Relaxed structures from a DFT study of an adlayer of Al(CH3) on Rh(211)

They can include metastable forms and reference structures, such as a clean host or a free molecule. Learned potentials proposed many of the starting structures, and made any amorphous part.

A slab (AlCH3Rh72), relaxed in rev-vdW-DF2 with the first 36 atoms held:
77
Lattice="10.4379 0 0 -2.0876 10.227 0 0 0 27.5" pbc="T T F"
Rh 9.394 0.852 6
Rh 7.307 2.557 6
Rh 5.219 4.261 6
Rh 3.131 5.966 6
Rh 1.044 7.67 6
Rh -1.044 9.375 6
Rh 3.479 0 6.778
Rh 1.392 1.704 6.778
Rh -0.696 3.409 6.778
Rh 7.654 5.114 6.778
Rh 5.567 6.818 6.778
Rh 3.479 8.523 6.778
Rh 5.915 0.852 7.556
Rh 3.827 2.557 7.556
Rh 1.74 4.261 7.556
Rh -0.348 5.966 7.556
Rh 8.002 7.67 7.556
Rh 5.915 9.375 7.556
Rh 0 0 8.334
Rh 8.35 1.704 8.334
Rh 6.263 3.409 8.334
Rh 4.175 5.114 8.334
Rh 2.088 6.818 8.334
Rh 0 8.523 8.334
Rh 2.436 0.852 9.112
Rh 0.348 2.557 9.112
Rh 8.698 4.261 9.112
Rh 6.611 5.966 9.112
Rh 4.523 7.67 9.112
Rh 2.436 9.375 9.112
Rh 6.959 0 9.89
Rh 4.871 1.704 9.89
Rh 2.783 3.409 9.89
Rh 0.696 5.114 9.89
Rh -1.392 6.818 9.89
Rh 6.959 8.523 9.89
Rh 7.291 2.546 10.642
Rh -1.051 9.358 10.642
Rh 9.383 0.838 10.657
Rh 5.206 4.247 10.657
Rh 3.122 5.954 10.652
Rh 1.033 7.655 10.657
Rh 1.368 1.678 11.403
Rh 9.721 3.38 11.403
Rh 7.635 5.088 11.395
Rh 5.548 6.793 11.399
Rh 3.458 8.499 11.399
Rh 1.371 10.203 11.395
Rh 5.917 0.852 12.179
Rh 3.823 2.552 12.178
Rh 1.741 4.263 12.172
Rh -0.352 5.961 12.178
Rh 8.002 7.673 12.179
Rh 5.91 9.369 12.18
Rh 8.333 1.722 13.048
Rh 6.258 3.405 13.035
Rh 4.171 5.11 13.041
Rh 2.085 6.814 13.041
Rh -0.004 8.517 13.035
Rh -2.067 10.214 13.048
Rh 2.441 0.843 13.704
Rh 0.345 2.553 13.725
Rh 8.688 4.265 13.704
Rh 6.6 5.941 13.696
Rh 4.514 7.659 13.7
Rh 2.413 9.359 13.696
Rh 4.84 1.657 14.417
Rh 2.752 3.367 14.415
Rh 0.661 5.074 14.415
Rh 9.006 6.778 14.417
Rh 6.918 8.478 14.421
Rh 4.836 10.178 14.421
Al 9.312 0.752 15.196
C 9.696 1.226 17.071
H 0.336 1.127 17.27
H 9.398 2.268 17.263
H 9.146 0.567 17.759

A slab (Al4C4H12Rh72), relaxed in rev-vdW-DF2 with the first 36 atoms held:
92
Lattice="10.4379 0 0 -2.0876 10.227 0 0 0 27.5" pbc="T T F"
Rh 9.394 0.852 6
Rh 7.307 2.557 6
Rh 5.219 4.261 6
Rh 3.131 5.966 6
Rh 1.044 7.67 6
Rh -1.044 9.375 6
Rh 3.479 0 6.778
Rh 1.392 1.704 6.778
Rh -0.696 3.409 6.778
Rh 7.654 5.114 6.778
Rh 5.567 6.818 6.778
Rh 3.479 8.523 6.778
Rh 5.915 0.852 7.556
Rh 3.827 2.557 7.556
Rh 1.74 4.261 7.556
Rh -0.348 5.966 7.556
Rh 8.002 7.67 7.556
Rh 5.915 9.375 7.556
Rh 0 0 8.334
Rh 8.35 1.704 8.334
Rh 6.263 3.409 8.334
Rh 4.175 5.114 8.334
Rh 2.088 6.818 8.334
Rh 0 8.523 8.334
Rh 2.436 0.852 9.112
Rh 0.348 2.557 9.112
Rh 8.698 4.261 9.112
Rh 6.611 5.966 9.112
Rh 4.523 7.67 9.112
Rh 2.436 9.375 9.112
Rh 6.959 0 9.89
Rh 4.871 1.704 9.89
Rh 2.783 3.409 9.89
Rh 0.696 5.114 9.89
Rh -1.392 6.818 9.89
Rh 6.959 8.523 9.89
Rh 9.383 0.839 10.617
Rh 7.294 2.543 10.643
Rh 5.208 4.246 10.643
Rh 3.12 5.952 10.618
Rh 1.031 7.657 10.643
Rh -1.055 9.36 10.643
Rh 1.372 1.678 11.411
Rh 9.72 3.385 11.41
Rh 7.631 5.085 11.424
Rh 5.547 6.791 11.411
Rh 3.457 8.498 11.41
Rh 1.368 10.199 11.424
Rh 5.914 0.861 12.182
Rh 3.836 2.558 12.182
Rh 1.739 4.261 12.175
Rh -0.349 5.975 12.182
Rh 8.011 7.671 12.182
Rh 5.915 9.375 12.175
Rh 10.416 0.005 13.013
Rh 8.36 1.684 13.012
Rh 4.153 5.119 13.013
Rh 2.097 6.798 13.012
Rh 6.275 3.424 13.09
Rh 0.012 8.538 13.09
Rh 2.428 0.862 13.747
Rh 0.32 2.523 13.718
Rh 8.71 4.256 13.746
Rh 6.603 5.975 13.747
Rh 4.495 7.636 13.718
Rh 2.447 9.37 13.746
Rh 2.729 3.362 14.417
Rh 0.662 5.052 14.417
Rh 6.904 8.476 14.417
Rh 4.837 10.165 14.417
Rh 4.858 1.688 14.471
Rh 9.033 6.801 14.471
Al 7.35 2.328 15.218
Al 4.985 4.257 15.219
Al 1.087 7.441 15.218
Al -1.278 9.371 15.219
C 7.998 2.748 17.038
C 1.734 7.862 17.038
H 2.006 0.401 17.143
C 5.24 4.952 17.052
H 6.179 5.519 17.142
C -1.023 10.066 17.052
H 8.995 2.297 17.155
H 8.091 3.833 17.194
H 2.729 7.405 17.158
H 1.833 8.946 17.193
H 0.23 0.524 17.272
H 4.402 5.632 17.274
H 7.328 2.332 17.805
H 5.239 4.14 17.793
H 1.061 7.45 17.805
H -1.03 9.255 17.794

A slab (Al4C4H12Rh72), relaxed in rev-vdW-DF2 with the first 36 atoms held:
92
Lattice="10.4379 0 0 -2.0876 10.227 0 0 0 27.5" pbc="T T F"
Rh 9.394 0.852 6
Rh 7.307 2.557 6
Rh 5.219 4.261 6
Rh 3.131 5.966 6
Rh 1.044 7.67 6
Rh -1.044 9.375 6
Rh 3.479 0 6.778
Rh 1.392 1.704 6.778
Rh -0.696 3.409 6.778
Rh 7.654 5.114 6.778
Rh 5.567 6.818 6.778
Rh 3.479 8.523 6.778
Rh 5.915 0.852 7.556
Rh 3.827 2.557 7.556
Rh 1.74 4.261 7.556
Rh -0.348 5.966 7.556
Rh 8.002 7.67 7.556
Rh 5.915 9.375 7.556
Rh 0 0 8.334
Rh 8.35 1.704 8.334
Rh 6.263 3.409 8.334
Rh 4.175 5.114 8.334
Rh 2.088 6.818 8.334
Rh 0 8.523 8.334
Rh 2.436 0.852 9.112
Rh 0.348 2.557 9.112
Rh 8.698 4.261 9.112
Rh 6.611 5.966 9.112
Rh 4.523 7.67 9.112
Rh 2.436 9.375 9.112
Rh 6.959 0 9.89
Rh 4.871 1.704 9.89
Rh 2.783 3.409 9.89
Rh 0.696 5.114 9.89
Rh -1.392 6.818 9.89
Rh 6.959 8.523 9.89
Rh 9.38 0.836 10.649
Rh 7.291 2.544 10.639
Rh 5.204 4.255 10.618
Rh 3.121 5.953 10.648
Rh 1.041 7.654 10.618
Rh -1.054 9.357 10.639
Rh 1.367 1.674 11.419
Rh 9.717 3.379 11.419
Rh 7.635 5.087 11.41
Rh 5.545 6.796 11.417
Rh 3.462 8.497 11.417
Rh 1.37 10.203 11.41
Rh 5.916 0.846 12.186
Rh 3.828 2.568 12.168
Rh 1.739 4.261 12.173
Rh -0.337 5.968 12.168
Rh 7.996 7.67 12.186
Rh 5.923 9.385 12.196
Rh 6.228 3.421 12.996
Rh 4.187 5.107 13.042
Rh 2.078 6.829 13.041
Rh 0.019 8.491 12.996
Rh 0.014 0.001 13.072
Rh 8.349 1.718 13.072
Rh 2.417 0.821 13.744
Rh 0.359 2.571 13.747
Rh 8.671 4.237 13.745
Rh 6.605 5.957 13.726
Rh 4.523 7.67 13.745
Rh 2.428 9.367 13.726
Rh 4.807 1.649 14.404
Rh 2.755 3.372 14.424
Rh 0.665 5.078 14.423
Rh 9.005 6.744 14.404
Rh 6.961 8.489 14.476
Rh 4.838 10.223 14.476
Al 9.285 0.719 15.243
Al 7.002 2.62 15.223
Al 3.049 5.866 15.202
Al -0.921 9.089 15.223
C 9.853 1.417 17.014
C 7.021 3.397 17.042
C -0.161 9.268 17.04
H 0.505 1.347 17.124
H 9.572 2.474 17.119
C 3.456 6.372 17.067
H 0.588 8.467 17.149
H 2.433 0.008 17.18
H 6.081 3.961 17.153
H 7.861 4.093 17.182
H 3.206 7.432 17.23
H 4.53 6.237 17.265
H 9.377 0.843 17.825
H 7.06 2.621 17.82
H 2.882 5.757 17.776
H -0.926 9.144 17.82

A slab (Al4C4H12Rh72), relaxed in rev-vdW-DF2 with the first 36 atoms held:
92
Lattice="10.4379 0 0 -2.0876 10.227 0 0 0 27.5" pbc="T T F"
Rh 9.394 0.852 6
Rh 7.307 2.557 6
Rh 5.219 4.261 6
Rh 3.131 5.966 6
Rh 1.044 7.67 6
Rh -1.044 9.375 6
Rh 3.479 0 6.778
Rh 1.392 1.704 6.778
Rh -0.696 3.409 6.778
Rh 7.654 5.114 6.778
Rh 5.567 6.818 6.778
Rh 3.479 8.523 6.778
Rh 5.915 0.852 7.556
Rh 3.827 2.557 7.556
Rh 1.74 4.261 7.556
Rh -0.348 5.966 7.556
Rh 8.002 7.67 7.556
Rh 5.915 9.375 7.556
Rh 0 0 8.334
Rh 8.35 1.704 8.334
Rh 6.263 3.409 8.334
Rh 4.175 5.114 8.334
Rh 2.088 6.818 8.334
Rh 0 8.523 8.334
Rh 2.436 0.852 9.112
Rh 0.348 2.557 9.112
Rh 8.698 4.261 9.112
Rh 6.611 5.966 9.112
Rh 4.523 7.67 9.112
Rh 2.436 9.375 9.112
Rh 6.959 0 9.89
Rh 4.871 1.704 9.89
Rh 2.783 3.409 9.89
Rh 0.696 5.114 9.89
Rh -1.392 6.818 9.89
Rh 6.959 8.523 9.89
Rh 9.383 0.839 10.648
Rh 7.303 2.54 10.618
Rh 5.209 4.243 10.639
Rh 3.118 5.949 10.649
Rh 1.028 7.657 10.639
Rh -1.059 9.368 10.618
Rh 1.37 1.682 11.417
Rh 9.725 3.383 11.417
Rh 7.633 5.089 11.41
Rh 5.542 6.787 11.419
Rh 3.454 8.492 11.419
Rh 1.372 10.201 11.41
Rh 5.925 0.855 12.168
Rh 3.821 2.557 12.186
Rh 1.748 4.272 12.196
Rh -0.347 5.96 12.186
Rh 8.003 7.681 12.168
Rh 5.914 9.374 12.173
Rh 8.341 1.715 13.041
Rh 6.281 3.377 12.996
Rh -0.035 8.534 12.996
Rh -2.075 10.22 13.041
Rh 4.189 5.115 13.072
Rh 2.086 6.832 13.072
Rh 2.429 0.844 13.726
Rh 0.348 2.557 13.745
Rh 8.691 4.253 13.726
Rh 6.593 5.934 13.745
Rh 4.535 7.684 13.747
Rh 2.408 9.351 13.744
Rh 4.829 1.63 14.404
Rh 8.982 6.762 14.404
Rh 6.93 8.485 14.424
Rh 4.84 10.191 14.423
Rh 2.786 3.376 14.476
Rh 0.663 5.109 14.476
Al 9.313 0.752 15.202
Al 5.343 3.975 15.223
Al 3.022 5.832 15.243
Al 0.74 7.733 15.223
C 6.105 4.146 17.04
C 3.583 6.531 17.015
C 0.766 8.511 17.041
C 9.725 1.254 17.066
H 6.854 3.344 17.144
H 3.347 7.601 17.099
H 0.368 1.157 17.249
H 9.437 2.302 17.244
H 6.612 5.112 17.184
H 4.667 6.415 17.151
H -0.169 9.083 17.153
H 1.612 9.201 17.179
H 9.184 0.611 17.776
H 5.341 4.018 17.82
H 3.066 5.99 17.824
H 0.801 7.736 17.82

A slab (Al4C4H12Rh72), relaxed in rev-vdW-DF2 with the first 36 atoms held:
92
Lattice="10.4379 0 0 -2.0876 10.227 0 0 0 27.5" pbc="T T F"
Rh 9.394 0.852 6
Rh 7.307 2.557 6
Rh 5.219 4.261 6
Rh 3.131 5.966 6
Rh 1.044 7.67 6
Rh -1.044 9.375 6
Rh 3.479 0 6.778
Rh 1.392 1.704 6.778
Rh -0.696 3.409 6.778
Rh 7.654 5.114 6.778
Rh 5.567 6.818 6.778
Rh 3.479 8.523 6.778
Rh 5.915 0.852 7.556
Rh 3.827 2.557 7.556
Rh 1.74 4.261 7.556
Rh -0.348 5.966 7.556
Rh 8.002 7.67 7.556
Rh 5.915 9.375 7.556
Rh 0 0 8.334
Rh 8.35 1.704 8.334
Rh 6.263 3.409 8.334
Rh 4.175 5.114 8.334
Rh 2.088 6.818 8.334
Rh 0 8.523 8.334
Rh 2.436 0.852 9.112
Rh 0.348 2.557 9.112
Rh 8.698 4.261 9.112
Rh 6.611 5.966 9.112
Rh 4.523 7.67 9.112
Rh 2.436 9.375 9.112
Rh 6.959 0 9.89
Rh 4.871 1.704 9.89
Rh 2.783 3.409 9.89
Rh 0.696 5.114 9.89
Rh -1.392 6.818 9.89
Rh 6.959 8.523 9.89
Rh 9.375 0.844 10.627
Rh 7.29 2.552 10.618
Rh 5.212 4.252 10.647
Rh 3.13 5.949 10.618
Rh 1.039 7.65 10.627
Rh -1.053 9.363 10.635
Rh 1.381 1.672 11.44
Rh 9.726 3.381 11.415
Rh 7.633 5.093 11.419
Rh 5.552 6.793 11.419
Rh 3.455 8.501 11.415
Rh 1.362 10.21 11.44
Rh 5.913 0.87 12.166
Rh 3.809 2.534 12.187
Rh 1.757 4.263 12.166
Rh -0.354 5.963 12.188
Rh 8.009 7.679 12.2
Rh 5.914 9.368 12.188
Rh 10.414 0.028 12.993
Rh 8.312 1.725 13.001
Rh 6.271 3.405 13.042
Rh 4.17 5.121 13.041
Rh 2.115 6.784 13.001
Rh 0.033 8.505 12.993
Rh 0.32 2.538 13.742
Rh 8.694 4.262 13.727
Rh 4.525 7.666 13.727
Rh 2.423 9.344 13.742
Rh 6.613 5.969 13.75
Rh 2.405 0.815 13.98
Rh 4.855 1.675 14.427
Rh 2.758 3.387 14.427
Rh 0.66 5.043 14.407
Rh 4.809 10.178 14.407
Rh -1.365 6.801 14.498
Rh 6.936 8.545 14.498
Al -1.15 9.245 15.04
Al 9.099 0.892 15.216
Al 5.146 4.173 15.203
Al 1.141 7.389 15.216
C 2.176 0.534 16.142
H 3.202 0.353 16.491
H 1.797 1.504 16.491
H -0.509 10.031 16.773
C 9.352 1.592 17.054
H -0.344 2.404 17.091
C 5.538 4.661 17.077
C 1.778 7.777 17.054
H 2.43 8.662 17.089
H 6.619 4.575 17.268
H 5.237 5.704 17.262
H 8.381 2.007 17.373
H 2.372 6.906 17.376
H 9.637 0.808 17.772
H 4.999 4.005 17.779
H 0.952 7.907 17.77

A slab (Al6C6H18Rh72), relaxed in rev-vdW-DF2 with the first 36 atoms held:
102
Lattice="10.4379 0 0 -2.0876 10.227 0 0 0 27.5" pbc="T T F"
Rh 9.394 0.852 6
Rh 7.307 2.557 6
Rh 5.219 4.261 6
Rh 3.131 5.966 6
Rh 1.044 7.67 6
Rh -1.044 9.375 6
Rh 3.479 0 6.778
Rh 1.392 1.704 6.778
Rh -0.696 3.409 6.778
Rh 7.654 5.114 6.778
Rh 5.567 6.818 6.778
Rh 3.479 8.523 6.778
Rh 5.915 0.852 7.556
Rh 3.827 2.557 7.556
Rh 1.74 4.261 7.556
Rh -0.348 5.966 7.556
Rh 8.002 7.67 7.556
Rh 5.915 9.375 7.556
Rh 0 0 8.334
Rh 8.35 1.704 8.334
Rh 6.263 3.409 8.334
Rh 4.175 5.114 8.334
Rh 2.088 6.818 8.334
Rh 0 8.523 8.334
Rh 2.436 0.852 9.112
Rh 0.348 2.557 9.112
Rh 8.698 4.261 9.112
Rh 6.611 5.966 9.112
Rh 4.523 7.67 9.112
Rh 2.436 9.375 9.112
Rh 6.959 0 9.89
Rh 4.871 1.704 9.89
Rh 2.783 3.409 9.89
Rh 0.696 5.114 9.89
Rh -1.392 6.818 9.89
Rh 6.959 8.523 9.89
Rh 9.384 0.842 10.617
Rh 7.296 2.553 10.646
Rh 5.217 4.25 10.646
Rh 3.123 5.954 10.617
Rh 1.034 7.66 10.645
Rh -1.051 9.363 10.645
Rh 1.367 1.686 11.412
Rh 9.71 3.397 11.435
Rh 5.562 6.784 11.435
Rh 3.466 8.495 11.412
Rh 1.371 10.202 11.422
Rh 7.642 5.098 11.468
Rh 5.914 0.858 12.176
Rh 3.833 2.557 12.176
Rh 1.736 4.255 12.152
Rh -0.365 5.972 12.2
Rh 8.012 7.655 12.2
Rh 5.909 9.37 12.153
Rh 10.43 0.004 12.996
Rh 8.363 1.674 13.004
Rh 4.142 5.12 13.003
Rh 2.094 6.811 12.996
Rh 6.266 3.413 13.077
Rh 0.007 8.531 13.101
Rh 2.432 0.862 13.742
Rh 0.333 2.517 13.727
Rh 4.487 7.648 13.727
Rh 2.446 9.373 13.743
Rh 8.683 4.189 13.887
Rh 6.543 5.936 13.887
Rh 2.744 3.362 14.404
Rh 0.746 5.062 14.414
Rh 6.899 8.561 14.415
Rh 4.833 10.179 14.405
Rh 4.856 1.686 14.451
Rh 9.044 6.815 14.589
Al 7.403 2.361 15.228
Al 5.007 4.318 15.227
Al 1.101 7.443 15.236
Al -1.278 9.385 15.237
Al -0.944 4.91 16.148
Al 7.087 6.871 16.147
C 1.812 7.932 17.019
C -0.935 10.19 17.014
H 2.163 0.394 17.08
H 2.112 8.99 17.066
H 0.424 0.776 17.167
C 7.593 2.098 17.193
C 4.7 4.448 17.19
H 2.705 7.314 17.212
H 8.608 1.733 17.418
H 4.206 5.403 17.429
H 6.874 1.323 17.501
H 4.021 3.63 17.479
H 7.404 2.997 17.795
H 5.611 4.363 17.797
H 1.075 7.74 17.815
H -1.057 9.453 17.823
C -0.706 4.596 18.074
C 6.73 7.028 18.074
H -0.248 3.611 18.25
H 5.69 7.346 18.244
H -0.011 5.367 18.449
H 7.395 7.811 18.473
H 6.905 6.105 18.645
H 8.805 4.657 18.661

A slab (Al6C6H18Rh72), relaxed in rev-vdW-DF2 with the first 36 atoms held:
102
Lattice="10.4379 0 0 -2.0876 10.227 0 0 0 27.5" pbc="T T F"
Rh 9.394 0.852 6
Rh 7.307 2.557 6
Rh 5.219 4.261 6
Rh 3.131 5.966 6
Rh 1.044 7.67 6
Rh -1.044 9.375 6
Rh 3.479 0 6.778
Rh 1.392 1.704 6.778
Rh -0.696 3.409 6.778
Rh 7.654 5.114 6.778
Rh 5.567 6.818 6.778
Rh 3.479 8.523 6.778
Rh 5.915 0.852 7.556
Rh 3.827 2.557 7.556
Rh 1.74 4.261 7.556
Rh -0.348 5.966 7.556
Rh 8.002 7.67 7.556
Rh 5.915 9.375 7.556
Rh 0 0 8.334
Rh 8.35 1.704 8.334
Rh 6.263 3.409 8.334
Rh 4.175 5.114 8.334
Rh 2.088 6.818 8.334
Rh 0 8.523 8.334
Rh 2.436 0.852 9.112
Rh 0.348 2.557 9.112
Rh 8.698 4.261 9.112
Rh 6.611 5.966 9.112
Rh 4.523 7.67 9.112
Rh 2.436 9.375 9.112
Rh 6.959 0 9.89
Rh 4.871 1.704 9.89
Rh 2.783 3.409 9.89
Rh 0.696 5.114 9.89
Rh -1.392 6.818 9.89
Rh 6.959 8.523 9.89
Rh 9.385 0.841 10.616
Rh 7.295 2.551 10.648
Rh 5.212 4.253 10.641
Rh 3.122 5.954 10.622
Rh 1.037 7.662 10.641
Rh -1.047 9.363 10.648
Rh 1.38 1.674 11.417
Rh 9.715 3.391 11.417
Rh 7.632 5.103 11.439
Rh 5.548 6.792 11.441
Rh 3.458 8.498 11.442
Rh 1.386 10.203 11.439
Rh 5.909 0.848 12.196
Rh 3.837 2.554 12.168
Rh 1.735 4.256 12.176
Rh -0.353 5.974 12.168
Rh 7.999 7.663 12.196
Rh 5.908 9.367 12.154
Rh 10.416 0.005 13.006
Rh 8.36 1.685 13.006
Rh 4.148 5.112 13.004
Rh 2.092 6.791 13.005
Rh 6.282 3.418 13.065
Rh 0.005 8.543 13.065
Rh 0.322 2.526 13.717
Rh 4.494 7.635 13.742
Rh 2.423 0.868 13.753
Rh 8.716 4.252 13.753
Rh 6.563 5.919 13.888
Rh 2.4 9.319 13.888
Rh 2.73 3.371 14.408
Rh 0.669 5.054 14.408
Rh 6.905 8.522 14.443
Rh 4.882 10.175 14.443
Rh 4.853 1.744 14.486
Rh -1.35 6.808 14.485
Al 7.348 2.336 15.222
Al 4.997 4.325 15.244
Al 1.149 7.467 15.245
Al -1.27 9.373 15.222
Al 7.238 6.713 16.121
Al 3.045 10.138 16.122
C 8.023 2.768 17.036
C -0.984 10.124 17.035
H 2.019 0.504 17.101
H 8.453 3.78 17.096
C 4.679 4.586 17.193
C 1.452 7.218 17.197
H 0.248 0.557 17.252
H 8.828 2.05 17.265
H 4.385 5.625 17.407
H 2.526 7.122 17.419
H 3.842 3.929 17.484
H 0.959 6.278 17.493
H 7.241 2.664 17.804
H 5.547 4.33 17.816
H 1.037 8.03 17.81
H -0.951 9.339 17.807
C 7.212 6.675 18.084
C 3.024 10.102 18.084
H 5.673 0.75 18.447
H 7.971 7.385 18.449
H 7.453 5.678 18.482
H 6.233 6.98 18.483
H 3.507 9.195 18.479
H 2.003 10.155 18.49

A slab (Al6C6H18Rh72), relaxed in rev-vdW-DF2 with the first 36 atoms held:
102
Lattice="10.4379 0 0 -2.0876 10.227 0 0 0 27.5" pbc="T T F"
Rh 9.394 0.852 6
Rh 7.307 2.557 6
Rh 5.219 4.261 6
Rh 3.131 5.966 6
Rh 1.044 7.67 6
Rh -1.044 9.375 6
Rh 3.479 0 6.778
Rh 1.392 1.704 6.778
Rh -0.696 3.409 6.778
Rh 7.654 5.114 6.778
Rh 5.567 6.818 6.778
Rh 3.479 8.523 6.778
Rh 5.915 0.852 7.556
Rh 3.827 2.557 7.556
Rh 1.74 4.261 7.556
Rh -0.348 5.966 7.556
Rh 8.002 7.67 7.556
Rh 5.915 9.375 7.556
Rh 0 0 8.334
Rh 8.35 1.704 8.334
Rh 6.263 3.409 8.334
Rh 4.175 5.114 8.334
Rh 2.088 6.818 8.334
Rh 0 8.523 8.334
Rh 2.436 0.852 9.112
Rh 0.348 2.557 9.112
Rh 8.698 4.261 9.112
Rh 6.611 5.966 9.112
Rh 4.523 7.67 9.112
Rh 2.436 9.375 9.112
Rh 6.959 0 9.89
Rh 4.871 1.704 9.89
Rh 2.783 3.409 9.89
Rh 0.696 5.114 9.89
Rh -1.392 6.818 9.89
Rh 6.959 8.523 9.89
Rh 9.385 0.842 10.648
Rh 7.296 2.542 10.621
Rh 5.209 4.255 10.642
Rh 3.122 5.96 10.648
Rh 1.04 7.66 10.623
Rh -1.051 9.364 10.642
Rh 1.378 1.675 11.429
Rh 9.727 3.386 11.412
Rh 7.629 5.1 11.415
Rh 1.381 10.198 11.44
Rh 5.537 6.803 11.45
Rh 3.47 8.503 11.451
Rh 5.92 0.838 12.194
Rh 3.817 2.566 12.15
Rh 1.749 4.26 12.181
Rh -0.349 5.966 12.176
Rh 7.999 7.676 12.162
Rh 5.912 9.37 12.193
Rh 8.323 1.703 13.022
Rh 6.28 3.391 12.991
Rh 2.061 6.824 13.011
Rh 0.005 8.501 13.009
Rh 0.006 0.028 13.068
Rh 4.188 5.108 13.078
Rh 0.343 2.57 13.748
Rh 8.673 4.225 13.718
Rh 2.424 0.851 13.773
Rh 6.628 5.948 13.761
Rh 2.373 9.325 13.822
Rh 4.484 7.607 13.887
Rh 4.815 1.709 14.39
Rh 0.642 5.071 14.411
Rh 9.022 6.748 14.41
Rh 2.765 3.404 14.461
Rh 7.018 8.504 14.461
Rh 4.831 10.184 14.517
Al 9.16 0.854 15.241
Al 5.295 4.022 15.233
Al 2.92 6.014 15.234
Al -0.981 9.155 15.222
Al 5.291 8.334 16.148
Al 5.058 0.114 16.154
C 9.55 1.651 17.011
H 0.152 2.001 17.089
H 8.888 2.524 17.135
C 5.966 4.333 17.069
H 6.565 5.251 17.148
C 2.632 6.208 17.195
C -0.589 9.361 17.15
H 6.623 3.478 17.305
H 1.808 0.152 17.422
H 2.246 7.213 17.426
H 0.211 8.657 17.429
H 1.869 5.474 17.501
H -1.488 9.099 17.731
H 9.353 0.941 17.83
H 5.157 4.358 17.814
H 3.537 6.032 17.792
C 4.75 0.094 18.096
C 5.456 8.071 18.09
H 3.971 0.831 18.347
H 5.967 7.123 18.314
H 6.078 8.893 18.482
H 2.354 9.345 18.497
H 5.684 0.395 18.598
H 4.497 8.083 18.623

A slab (Al6C6H18Rh72), relaxed in rev-vdW-DF2 with the first 36 atoms held:
102
Lattice="10.4379 0 0 -2.0876 10.227 0 0 0 27.5" pbc="T T F"
Rh 9.394 0.852 6
Rh 7.307 2.557 6
Rh 5.219 4.261 6
Rh 3.131 5.966 6
Rh 1.044 7.67 6
Rh -1.044 9.375 6
Rh 3.479 0 6.778
Rh 1.392 1.704 6.778
Rh -0.696 3.409 6.778
Rh 7.654 5.114 6.778
Rh 5.567 6.818 6.778
Rh 3.479 8.523 6.778
Rh 5.915 0.852 7.556
Rh 3.827 2.557 7.556
Rh 1.74 4.261 7.556
Rh -0.348 5.966 7.556
Rh 8.002 7.67 7.556
Rh 5.915 9.375 7.556
Rh 0 0 8.334
Rh 8.35 1.704 8.334
Rh 6.263 3.409 8.334
Rh 4.175 5.114 8.334
Rh 2.088 6.818 8.334
Rh 0 8.523 8.334
Rh 2.436 0.852 9.112
Rh 0.348 2.557 9.112
Rh 8.698 4.261 9.112
Rh 6.611 5.966 9.112
Rh 4.523 7.67 9.112
Rh 2.436 9.375 9.112
Rh 6.959 0 9.89
Rh 4.871 1.704 9.89
Rh 2.783 3.409 9.89
Rh 0.696 5.114 9.89
Rh -1.392 6.818 9.89
Rh 6.959 8.523 9.89
Rh 9.388 0.84 10.631
Rh 7.304 2.539 10.639
Rh 5.204 4.244 10.641
Rh 3.108 5.96 10.64
Rh 1.034 7.666 10.63
Rh -1.048 9.364 10.606
Rh 1.381 1.676 11.427
Rh 9.726 3.384 11.422
Rh 7.632 5.086 11.413
Rh 5.53 6.791 11.425
Rh 3.453 8.511 11.448
Rh 1.39 10.204 11.441
Rh 5.922 0.85 12.21
Rh 3.83 2.555 12.19
Rh 1.746 4.267 12.189
Rh -0.347 5.965 12.167
Rh 8.003 7.676 12.155
Rh 5.911 9.377 12.162
Rh 6.285 3.401 13.042
Rh 4.165 5.122 13.043
Rh 2.065 6.835 13.049
Rh -0.031 8.538 12.979
Rh -2.072 10.204 12.977
Rh 8.382 1.698 13.073
Rh 2.426 0.857 13.747
Rh 0.356 2.559 13.75
Rh 6.597 5.942 13.72
Rh 8.686 4.253 13.76
Rh 4.522 7.65 13.772
Rh 2.375 9.316 13.921
Rh 0.636 5.106 14.442
Rh 8.991 6.771 14.388
Rh 6.932 8.448 14.395
Rh 4.855 1.719 14.497
Rh 2.756 3.406 14.477
Rh 4.918 10.162 14.489
Al 9.574 0.541 15.22
Al 5.116 4.152 15.223
Al 2.916 5.912 15.245
Al 0.71 7.879 15.25
Al 7.261 2.329 15.277
Al 3.055 10.119 16.147
H 1.157 0.653 16.744
H 7.026 5.071 16.73
C 5.932 5.167 16.749
H 5.691 6.236 16.67
C 0.111 0.961 16.896
H 0.101 2.04 17.108
C 0.039 8.094 17.116
H -0.958 8.556 17.055
C 7.73 2.603 17.196
C 3.061 6.381 17.179
H 8.484 3.386 17.362
H 3.843 7.125 17.381
H 8.109 1.661 17.617
H 2.107 6.754 17.572
H -0.079 7.103 17.581
H 6.818 2.87 17.749
H 5.563 4.795 17.719
H 3.306 5.461 17.731
H 10.142 0.421 17.767
H 0.669 8.716 17.768
C 2.959 10.083 18.108
H 4.142 0.383 18.453
H 5.923 0.389 18.509
H 2.952 9.066 18.524
